Relaxed structures from a DFT study of an As dangling bond (backed by one Al, one Ga and one In) near the interface of Al2O3 on As-terminated In0.5Ga0.5As(001)

They can include metastable forms and reference structures, such as a clean host or a free molecule. Learned potentials proposed many of the starting structures, and made any amorphous part.

A reaction's end (Al58As56Ga24H6In24NO81, net moment 1 μB), relaxed in r2SCAN:
250
Lattice="11.849 0 0 0 11.7451 0 -0.5169 -0.4714 31.2563" pbc="T T T"
As 3.894 4.537 0.077
As 1.009 0.72 0.261
As 8.189 7.73 0.301
As 8.431 1.821 0.366
As 10.658 4.757 0.413
N 5.475 5.744 0.448
H 5.15 6.713 0.423
As 0.661 6.441 0.481
As 3.571 9.33 0.611
As 9.752 9.614 0.66
In 6.037 2.59 1.362
H 5.895 5.565 1.367
In -0.025 2.704 1.612
In 5.904 8.886 1.645
Ga 2.743 11.445 1.63
Ga 8.802 11.636 1.823
Ga 2.619 5.703 1.895
Ga 9.057 5.865 1.898
In 11.793 8.533 1.92
As 4.264 1.282 2.944
As 7.409 4.275 3.027
As 4.259 7.179 3.171
As 10.241 1.319 3.259
As 1.476 4.081 3.309
As 1.488 10.084 3.316
As 7.421 10.192 3.302
As 10.205 7.223 3.532
Ga 2.974 2.694 4.63
Ga 8.761 2.778 4.604
In 5.793 5.639 4.642
Ga 2.879 8.596 4.7
In 5.727 11.655 4.659
In -0.062 5.594 4.812
Ga 8.744 8.68 4.819
In 11.737 11.55 4.774
As 1.566 1.276 6.145
As 7.387 1.332 6.115
As 4.247 4.172 6.16
As 10.078 4.19 6.185
As 1.519 7.148 6.189
As 7.342 7.152 6.157
As 4.212 10.113 6.152
As 10.12 10.125 6.249
In -0.095 2.728 7.594
Ga 2.863 5.66 7.609
Ga 8.731 5.712 7.625
In 5.79 8.645 7.647
Ga 2.86 11.552 7.65
Ga 8.737 11.617 7.624
In 5.826 2.746 7.67
In -0.11 8.608 7.662
As 4.215 1.274 9.132
As 10.127 1.3 9.077
As 1.467 4.232 9.074
As 7.384 4.264 9.123
As 4.189 7.141 9.079
As 10.093 7.163 9.111
As 1.48 10.101 9.117
As 7.388 10.14 9.095
Ga 2.828 2.771 10.543
Ga 8.779 2.787 10.53
In -0.172 5.66 10.559
In 5.749 5.705 10.598
Ga 2.824 8.585 10.555
Ga 8.742 8.677 10.571
In -0.141 11.576 10.562
In 5.816 11.57 10.626
As 1.425 1.358 12.002
As 7.417 1.38 12.03
As 1.407 7.141 12.011
As 7.345 7.205 12.021
As 4.223 10.02 12.009
As 4.16 4.214 12.071
As 10.117 4.178 12.065
As 10.119 10.139 12.055
Ga 2.826 -0.184 13.31
Ga 8.693 5.689 13.412
Ga 8.802 -0.042 13.493
Ga 2.705 5.644 13.494
In -0.15 8.625 13.514
In -0.132 2.759 13.618
In 5.83 2.813 13.562
In 5.788 8.611 13.616
As 4.161 1.229 14.793
As 1.451 10.232 14.823
As 4.031 7.09 14.945
As 9.998 7.124 14.879
As 7.446 10.255 14.897
As 7.339 4.405 15.058
As 10.15 1.323 15.162
As 1.411 4.229 15.154
Ga 2.868 8.839 16.275
Ga 8.811 8.766 16.324
In 5.647 -0.223 16.363
Ga 2.796 2.498 16.415
Ga 8.713 2.921 16.47
In 11.543 5.769 16.494
In 5.54 5.7 16.592
In -0.072 11.491 16.626
As 0.775 7.957 17.511
As 6.598 7.965 17.508
H 8.422 0.324 17.745
As 2.129 0.571 17.8
As 7.316 1.362 17.757
As 4.554 3.499 17.778
As 10.662 9.446 17.943
As 4.678 9.592 17.861
As 9.961 4.525 18.243
H 1.107 7.671 18.962
Al 2.975 3.976 19.426
O 9.586 -0.235 19.734
O 1.373 4.685 19.733
O 6.852 5.911 19.824
O -0.035 1.978 19.947
Al -0.199 3.765 19.851
Al 6.895 7.863 19.904
Al 8.607 5.729 19.976
Al 1.542 1.077 20.078
Al 7.436 1.763 20.179
O 6.914 9.636 20.181
O 4.498 0.386 20.302
O 8.744 7.505 20.401
Al 10.372 1.067 20.488
O 9.101 2.352 20.514
O 3.787 5.192 20.542
Al 8.304 10.69 20.511
Al 5.598 10.847 20.607
Al 4.476 2.005 20.729
O 2.706 2.527 20.65
O 6.083 2.825 20.693
O 7.1 0.189 20.942
Al 5.443 5.769 20.868
Al 2.095 5.872 21.02
O 5.422 7.538 21.072
O 1.1 -0.089 21.284
O 2.6 7.55 21.386
O 11.113 3.881 21.578
O 8.711 4.981 21.609
O 0.349 6.418 21.57
Al 9.812 8.273 21.658
O -0.342 8.922 21.829
O 9.092 9.899 21.884
Al 9.296 3.339 22.01
Al 4.111 8.344 21.991
O 4.7 10.062 21.997
O 10.459 0.765 22.269
Al 6.149 3.353 22.447
O 6.203 5.154 22.398
Al 1.046 7.882 22.364
Al 0.606 10.43 22.366
O 4.388 2.688 22.473
O 1.952 4.794 22.48
Al 0.147 5.02 22.605
O 7.762 2.572 22.651
Al 2.682 3.222 22.697
Al 7.886 5.927 22.922
O 9.262 7.189 22.987
O 1.893 9.425 23.019
Al 9.686 10.889 23.224
Al 11.379 1.876 23.313
O 1.207 2.455 23.275
Al 4.754 11.004 23.561
O 5.848 0.766 23.745
O 10.063 3.023 23.666
O 4.068 7.738 23.696
O 11.365 10.752 23.815
O 8.437 0.077 24.033
Al 7.411 1.525 24.043
O 3.492 0.545 24.096
O 1.202 7.314 24.059
O 7.057 7.111 24.19
O 6.081 3.159 24.298
O 11.393 5.203 24.287
Al 4.599 1.965 24.431
O 8.265 4.88 24.393
O 6.095 10.036 24.356
Al 2.544 8.587 24.539
O 9.011 9.483 24.524
O 3.192 3.325 24.589
Al 8.764 7.76 24.61
Al 5.367 7.201 24.754
O 3.723 9.993 24.827
Al 9.919 4.316 24.885
O -0.06 1.427 24.985
Al 7.668 10.489 24.962
Al 6.646 4.606 25.124
Al 1.488 2.424 25.167
O 5.101 5.495 25.259
Al 0.784 6.091 25.286
Al -0.173 -0.252 25.387
Al 2.975 -0.269 25.646
Al 3.568 4.647 25.773
O 7.803 1.658 25.87
O 2.45 5.938 25.904
O 1.312 10.779 25.932
O 9.503 7.008 25.959
Al 5.272 9.869 25.971
O 2.41 1.338 26.247
O 0.927 3.732 26.182
O 4.903 2.003 26.269
O 5.287 8.106 26.284
O 2.188 8.477 26.298
O 9.802 3.468 26.429
O 10.28 0.072 26.47
Al 9.457 1.678 26.599
O 7.053 10.271 26.593
O 6.778 4.078 26.775
O 4.37 11.145 26.848
Al 6.493 2.316 26.886
O 0.256 6.74 26.853
Al 10.556 7.57 27.217
O 11.104 9.273 27.249
Al 1.095 9.593 27.332
O 3.447 3.89 27.415
Al 2.092 7.025 27.435
Al 3.43 2.074 27.501
Al 1.026 3.683 27.924
Al 5.166 7.647 28.015
Al 10.573 10.841 27.975
O 3.771 6.579 28.219
Al 9.626 3.729 28.286
Al 6.709 4.882 28.335
Al 7.631 10.053 28.261
O 9.289 1.962 28.355
O 6.54 6.614 28.431
O 8.34 8.5 28.404
O 0.41 11.157 28.372
O 6.806 2.108 28.602
O 1.772 2.163 28.578
O 11.289 4.127 28.649
O 1.605 5.331 28.634
O 1.731 8.477 28.647
Al 4.7 11.26 28.613
O 4.676 9.193 28.736
O 8.999 11.137 28.693
O 8.415 4.945 28.763
O 10.311 6.785 28.815
O 4.366 1.376 28.862
Al 3.495 4.949 28.922
O 6.49 11.232 28.999
Al 8.409 6.893 29.106
O 5.329 4.211 29.2
O 2.931 11.053 29.155
Al 1.513 0.481 29.333
Al 7.96 0.826 29.256
Al -0.136 5.746 29.334
Al 3.04 9.293 29.555
Al 5.45 2.46 29.772
H 9.595 9.425 30.483
H 5.659 5.129 30.98

A reaction's end (Al58As56Ga24H6In24NO81, net moment 1 μB), relaxed in r2SCAN:
250
Lattice="11.849 0 0 0 11.7451 0 -0.5169 -0.4714 31.2563" pbc="T T T"
As 7.907 2.011 0.263
As 8.262 7.699 0.287
As 2.02 1.582 0.397
As 10.717 4.735 0.415
As 0.785 6.353 0.511
N 5.622 5.878 0.64
As 3.492 9.303 0.591
As 4.369 4.365 0.706
As 9.718 9.652 0.683
H 6.384 5.585 1.255
In 5.745 8.348 1.458
In -0.028 2.66 1.632
Ga 2.855 11.43 1.655
Ga 8.499 11.619 1.805
Ga 9.166 5.889 1.911
In -0.018 8.492 1.897
In 5.971 2.678 2.091
Ga 2.67 5.536 2.103
As 10.109 1.267 3.139
As 7.216 9.966 3.186
As 4.228 1.129 3.272
As 7.565 4.396 3.282
As 4.164 7.128 3.312
As 1.47 10.115 3.297
As 1.388 3.988 3.451
As 10.252 7.246 3.576
Ga 8.826 2.762 4.693
In 11.649 11.539 4.713
Ga 2.903 2.633 4.793
In 5.773 5.677 4.78
Ga 2.829 8.616 4.755
Ga 8.698 8.701 4.778
In 5.806 11.469 4.798
In -0.077 5.594 4.904
As 1.464 1.201 6.215
As 7.425 1.282 6.159
As 4.229 4.143 6.237
As 7.363 7.178 6.227
As 10.09 10.111 6.247
As 10.103 4.167 6.289
As 1.502 7.153 6.26
As 4.176 10.051 6.265
In -0.094 2.701 7.698
In 5.83 2.693 7.701
Ga 2.857 5.654 7.669
Ga 8.716 5.693 7.684
In 5.785 8.612 7.741
In 11.7 8.605 7.695
Ga 2.813 11.512 7.713
Ga 8.756 11.593 7.678
As 1.474 4.221 9.137
As 4.197 1.245 9.163
As 10.123 1.27 9.152
As 7.371 4.227 9.163
As 4.185 7.106 9.154
As 10.081 7.149 9.16
As 1.451 10.063 9.18
As 7.391 10.131 9.151
Ga 2.837 2.753 10.59
Ga 8.772 2.765 10.579
In 11.672 5.648 10.602
Ga 2.815 8.558 10.607
Ga 8.734 8.659 10.622
In -0.141 11.553 10.628
In 5.75 5.665 10.653
In 5.805 11.555 10.667
As 1.433 1.34 12.046
As 4.221 9.997 12.048
As 7.409 1.361 12.073
As 4.163 4.185 12.125
As 10.116 4.16 12.103
As 1.404 7.115 12.062
As 7.342 7.18 12.063
As 10.114 10.115 12.105
Ga 2.832 11.541 13.348
Ga 8.698 5.672 13.447
Ga 8.801 -0.058 13.529
Ga 2.708 5.62 13.536
In 5.839 2.794 13.61
In -0.148 8.609 13.556
In -0.124 2.744 13.651
In 5.788 8.59 13.654
As 4.17 1.206 14.827
As 10.001 7.107 14.911
As 1.456 10.214 14.858
As 7.449 10.237 14.928
As 4.034 7.068 14.984
As 7.351 4.389 15.092
As 10.16 1.305 15.19
As 1.42 4.208 15.19
Ga 2.874 8.823 16.307
Ga 8.818 8.751 16.35
In 5.656 -0.239 16.398
Ga 2.807 2.474 16.443
Ga 8.729 2.905 16.493
In 11.557 5.757 16.514
In 5.554 5.681 16.622
In -0.064 11.476 16.658
As 0.783 7.942 17.54
As 6.604 7.954 17.519
H 8.443 0.304 17.756
As 2.148 0.545 17.819
As 7.338 1.343 17.777
As 4.582 3.468 17.796
As 4.684 9.575 17.888
As 10.67 9.429 17.97
As 9.979 4.511 18.249
H 1.107 7.65 18.992
Al 3.004 3.981 19.428
O 9.625 -0.231 19.733
O 1.403 4.69 19.723
Al -0.168 3.767 19.847
O 6.883 5.914 19.822
Al 6.927 7.87 19.908
O 0.004 1.982 19.951
Al 8.636 5.731 19.971
Al 1.58 1.083 20.087
Al 7.481 1.765 20.194
O 6.952 9.646 20.173
O 4.548 0.402 20.289
O 8.775 7.507 20.401
Al 10.415 1.065 20.492
O 9.149 2.35 20.518
O 3.819 5.201 20.536
Al 8.345 10.693 20.513
Al 5.641 10.86 20.607
Al 4.521 2.025 20.703
O 2.738 2.535 20.654
O 6.131 2.839 20.687
Al 5.476 5.777 20.868
O 7.145 0.192 20.958
Al 2.126 5.882 21.008
O 5.459 7.546 21.071
O 1.144 -0.078 21.294
O 2.636 7.561 21.369
O 11.145 3.893 21.57
O 8.749 4.987 21.602
O 0.382 6.434 21.55
Al 9.855 8.276 21.65
O -0.303 8.941 21.825
O 9.132 9.898 21.88
Al 9.339 3.349 22.005
Al 4.144 8.359 21.978
O 4.738 10.074 21.989
O 10.508 0.75 22.27
Al 1.085 7.897 22.343
Al 6.188 3.364 22.442
O 6.244 5.164 22.394
Al 0.649 10.443 22.374
O 4.429 2.698 22.456
O 1.977 4.799 22.463
O 7.802 2.582 22.638
Al 0.176 5.037 22.588
Al 2.713 3.224 22.673
Al 7.932 5.936 22.913
O 9.313 7.193 22.983
O 1.941 9.436 23.009
Al 9.738 10.878 23.224
Al 11.418 1.869 23.314
O 1.243 2.451 23.263
Al 4.793 11.013 23.553
O 5.891 0.778 23.729
O 10.103 3.019 23.66
O 4.108 7.754 23.682
O 11.416 10.751 23.834
O 8.482 0.072 24.016
Al 7.464 1.521 24.016
O 1.236 7.326 24.029
O 3.531 0.546 24.08
O 7.102 7.12 24.172
O 6.121 3.177 24.294
O 11.413 5.218 24.266
O 6.137 10.048 24.348
Al 4.633 1.974 24.405
O 8.311 4.89 24.385
Al 2.586 8.588 24.526
O 9.061 9.486 24.513
O 3.229 3.336 24.557
Al 8.809 7.764 24.604
Al 5.413 7.224 24.735
O 3.761 10.001 24.824
Al 9.959 4.311 24.881
Al 7.715 10.489 24.949
O -0.022 1.43 24.988
Al 6.682 4.638 25.105
Al 1.531 2.434 25.152
O 5.134 5.519 25.219
Al 0.809 6.108 25.252
Al -0.135 -0.244 25.405
Al 3.021 -0.258 25.646
Al 3.604 4.671 25.721
O 7.872 1.686 25.825
O 2.475 5.95 25.855
O 9.515 7.035 25.978
Al 5.321 9.881 25.963
O 1.346 10.817 26.002
O 0.958 3.751 26.147
O 2.468 1.357 26.223
O 4.939 2.002 26.237
O 5.358 8.122 26.27
O 2.219 8.489 26.28
O 9.85 3.477 26.437
O 10.323 0.083 26.495
Al 9.504 1.692 26.603
O 7.116 10.277 26.583
Al 6.536 2.349 26.794
O 6.8 4.115 26.759
O 0.276 6.782 26.794
O 4.425 11.155 26.837
Al 10.592 7.59 27.22
O 11.145 9.301 27.28
Al 1.138 9.584 27.342
O 3.515 3.913 27.36
Al 2.115 7.015 27.404
Al 3.49 2.094 27.486
Al 1.072 3.715 27.887
Al 5.226 7.652 27.999
Al 10.611 10.868 28.01
O 3.829 6.594 28.131
Al 9.68 3.727 28.297
Al 7.678 10.043 28.256
O 9.343 1.958 28.369
Al 6.74 4.851 28.361
O 6.573 6.59 28.447
O 8.378 8.487 28.407
O 6.862 2.088 28.477
O 1.835 2.198 28.515
O 1.622 5.391 28.539
O 0.409 11.192 28.506
O 1.768 8.463 28.631
Al 4.738 11.257 28.603
O 11.344 4.121 28.66
O 4.72 9.188 28.734
O 9.03 11.143 28.734
O 8.457 4.93 28.767
Al 3.602 4.979 28.834
O 10.371 6.781 28.816
O 4.416 1.375 28.865
O 6.53 11.22 28.977
Al 8.458 6.871 29.102
O 2.965 11.038 29.112
Al 7.958 0.831 29.213
O 5.366 4.138 29.224
Al 1.597 0.526 29.322
Al -0.072 5.743 29.341
Al 3.074 9.282 29.542
Al 5.596 2.378 29.754
H 3.185 4.741 30.391
H 9.587 9.431 30.503
H 5.51 5.371 30.962

A reaction's end (Al58As56Ga24H6In24NO81, net moment 1 μB), relaxed in r2SCAN:
250
Lattice="11.849 0 0 0 11.7451 0 -0.5169 -0.4714 31.2563" pbc="T T T"
As 3.564 3.548 0.193
H 4.661 5.867 0.186
As 7.923 1.984 0.281
As 8.123 7.634 0.259
As 1.921 1.615 0.372
As 10.618 4.716 0.368
As 0.71 6.339 0.496
As 3.617 9.511 0.618
As 9.617 9.598 0.642
In 5.698 2.834 1.712
In 11.692 2.758 1.732
In 5.856 8.657 1.654
Ga 8.521 11.667 1.683
In 11.751 8.496 1.835
Ga 2.931 11.548 1.773
Ga 2.631 5.296 1.865
Ga 9.008 5.844 1.851
As 10.094 1.215 3.141
As 7.402 4.322 3.102
As 4.177 6.989 3.053
As 1.438 10.114 3.207
As 4.297 1.222 3.277
As 7.337 10.099 3.264
As 1.371 4.003 3.465
As 10.179 7.205 3.491
Ga 8.733 2.761 4.582
Ga 2.847 8.546 4.573
In 5.752 5.652 4.674
In 11.663 11.518 4.706
Ga 2.885 2.625 4.791
Ga 8.714 8.655 4.792
In 5.786 11.502 4.823
In 11.712 5.622 4.874
As 1.453 1.192 6.201
As 7.412 1.305 6.152
As 4.214 4.164 6.196
As 10.033 4.153 6.205
As 7.317 7.147 6.175
As 1.508 7.161 6.17
As 4.138 10.004 6.168
As 10.089 10.1 6.232
In 11.705 2.71 7.636
Ga 2.834 5.66 7.622
Ga 8.69 5.682 7.64
In 5.806 2.716 7.68
In 5.756 8.608 7.684
In 11.716 8.598 7.658
Ga 2.809 11.483 7.668
Ga 8.74 11.591 7.655
As 4.181 1.237 9.121
As 10.106 1.273 9.123
As 1.441 4.22 9.082
As 7.354 4.235 9.145
As 4.161 7.11 9.117
As 10.07 7.144 9.107
As 7.367 10.12 9.107
As 1.445 10.058 9.155
Ga 2.812 2.753 10.544
Ga 8.752 2.765 10.557
In 11.653 5.648 10.566
In 5.727 5.675 10.626
Ga 2.802 8.556 10.588
Ga 8.725 8.657 10.579
In -0.154 11.555 10.598
In 5.793 11.556 10.63
As 1.419 1.345 12.018
As 7.391 1.359 12.049
As 1.384 7.113 12.036
As 7.329 7.186 12.032
As 4.208 10.004 12.023
As 4.138 4.186 12.091
As 10.101 4.163 12.077
As 10.098 10.117 12.073
Ga 2.819 -0.197 13.326
Ga 8.681 5.676 13.423
Ga 8.789 -0.056 13.505
Ga 2.692 5.623 13.514
In -0.163 8.614 13.531
In -0.14 2.748 13.628
In 5.818 2.799 13.581
In 5.777 8.598 13.628
As 4.155 1.215 14.811
As 1.441 10.222 14.837
As 9.986 7.111 14.89
As 7.437 10.243 14.909
As 4.021 7.077 14.96
As 7.332 4.393 15.07
As 10.145 1.31 15.171
As 1.404 4.211 15.172
Ga 2.862 8.831 16.287
Ga 8.804 8.755 16.332
In 5.647 -0.229 16.379
Ga 2.793 2.482 16.432
Ga 8.714 2.913 16.474
In 11.541 5.762 16.498
In 5.54 5.692 16.603
In -0.076 11.484 16.641
As 0.769 7.95 17.521
As 6.593 7.962 17.511
H 8.43 0.317 17.751
As 2.132 0.554 17.813
As 7.326 1.356 17.767
As 4.563 3.486 17.787
As 4.674 9.587 17.873
As 10.655 9.436 17.951
As 9.968 4.523 18.248
H 1.095 7.658 18.972
Al 2.992 3.997 19.427
O 9.616 -0.221 19.735
O 1.389 4.706 19.726
Al -0.179 3.779 19.849
O 6.874 5.927 19.823
Al 6.915 7.881 19.902
O -0.005 1.993 19.953
Al 8.627 5.744 19.973
Al 1.574 1.095 20.087
Al 7.466 1.778 20.185
O 6.941 9.657 20.169
O 4.532 0.419 20.289
O 8.763 7.521 20.403
Al 10.404 1.078 20.489
O 9.135 2.361 20.516
O 3.806 5.216 20.537
Al 8.332 10.706 20.512
Al 5.624 10.871 20.59
Al 4.508 2.041 20.708
O 2.729 2.551 20.652
O 6.119 2.853 20.688
O 7.128 0.204 20.946
Al 5.465 5.79 20.866
Al 2.109 5.898 21.008
O 5.441 7.559 21.062
O 1.145 -0.065 21.3
O 2.612 7.576 21.374
O 11.136 3.899 21.576
O 8.74 4.999 21.606
O 0.36 6.446 21.559
Al 9.843 8.292 21.651
O -0.316 8.956 21.835
O 9.12 9.916 21.884
Al 9.327 3.358 22.005
Al 4.126 8.37 21.968
O 4.717 10.086 21.974
O 10.506 0.766 22.27
Al 6.181 3.381 22.443
O 6.234 5.182 22.394
Al 1.06 7.901 22.364
Al 0.643 10.455 22.376
O 4.419 2.72 22.461
O 1.965 4.821 22.468
O 7.792 2.595 22.641
Al 0.163 5.048 22.596
Al 2.709 3.254 22.686
Al 7.926 5.95 22.918
O 9.317 7.202 22.983
O 1.92 9.437 23.022
Al 9.736 10.904 23.221
Al 11.412 1.89 23.315
O 1.236 2.481 23.272
Al 4.78 11.033 23.533
O 5.88 0.795 23.728
O 10.087 3.027 23.662
O 4.096 7.758 23.671
O 11.415 10.779 23.841
O 8.478 0.095 24.018
Al 7.45 1.542 24.026
O 3.522 0.562 24.067
O 1.211 7.323 24.055
O 7.108 7.144 24.163
O 6.119 3.187 24.295
O 11.404 5.214 24.278
O 6.13 10.067 24.318
Al 4.625 1.994 24.404
O 8.3 4.906 24.398
Al 2.577 8.588 24.523
O 9.06 9.504 24.511
O 3.229 3.366 24.572
Al 8.82 7.78 24.601
Al 5.413 7.227 24.708
O 3.745 10.013 24.808
Al 9.945 4.315 24.885
Al 7.705 10.504 24.93
O -0.027 1.462 24.996
Al 6.678 4.637 25.126
Al 1.524 2.472 25.156
O 5.14 5.532 25.227
Al 0.807 6.075 25.281
Al -0.136 -0.214 25.411
Al 3.01 -0.242 25.63
O 7.852 1.69 25.846
Al 3.615 4.686 25.768
O 2.483 5.967 25.853
Al 5.315 9.899 25.929
O 9.557 7.05 25.963
O 1.336 10.848 26.037
O 2.468 1.381 26.201
O 4.931 2.026 26.236
O 0.973 3.802 26.159
O 5.358 8.144 26.227
O 2.201 8.512 26.279
O 9.842 3.483 26.44
O 10.327 0.098 26.507
Al 9.488 1.702 26.616
O 7.102 10.292 26.562
Al 6.522 2.352 26.828
O 6.776 4.116 26.78
O 4.422 11.17 26.807
O 0.308 6.738 26.868
Al 10.611 7.584 27.229
O 11.153 9.297 27.295
O 3.494 3.93 27.416
Al 2.157 7.04 27.384
Al 1.14 9.594 27.359
Al 3.485 2.114 27.469
Al 1.112 3.736 27.907
Al 5.224 7.657 27.934
O 3.837 6.589 28.033
Al 10.589 10.866 28.014
Al 7.656 10.064 28.238
Al 9.679 3.746 28.307
O 9.316 1.98 28.377
Al 6.713 4.84 28.392
O 6.551 6.587 28.413
O 8.333 8.498 28.395
O 6.819 2.132 28.526
O 1.795 2.166 28.475
O 11.355 4.158 28.627
O 1.797 8.468 28.647
O 0.373 11.187 28.558
Al 4.736 11.285 28.564
O 1.704 5.343 28.683
O 4.719 9.182 28.703
O 9.007 11.158 28.724
O 4.397 1.367 28.831
O 8.442 4.947 28.754
O 10.345 6.796 28.821
Al 3.617 5.033 28.949
O 6.51 11.242 28.952
Al 8.415 6.876 29.071
O 2.947 11.051 29.057
Al 7.927 0.856 29.229
Al 1.597 0.533 29.257
O 5.323 4.172 29.274
Al -0.073 5.766 29.331
Al 3.1 9.32 29.531
Al 5.5 2.413 29.788
H 4.772 6.576 30.536
H 9.488 9.348 30.456
N 3.934 5.999 30.648
H 3.198 6.636 30.975
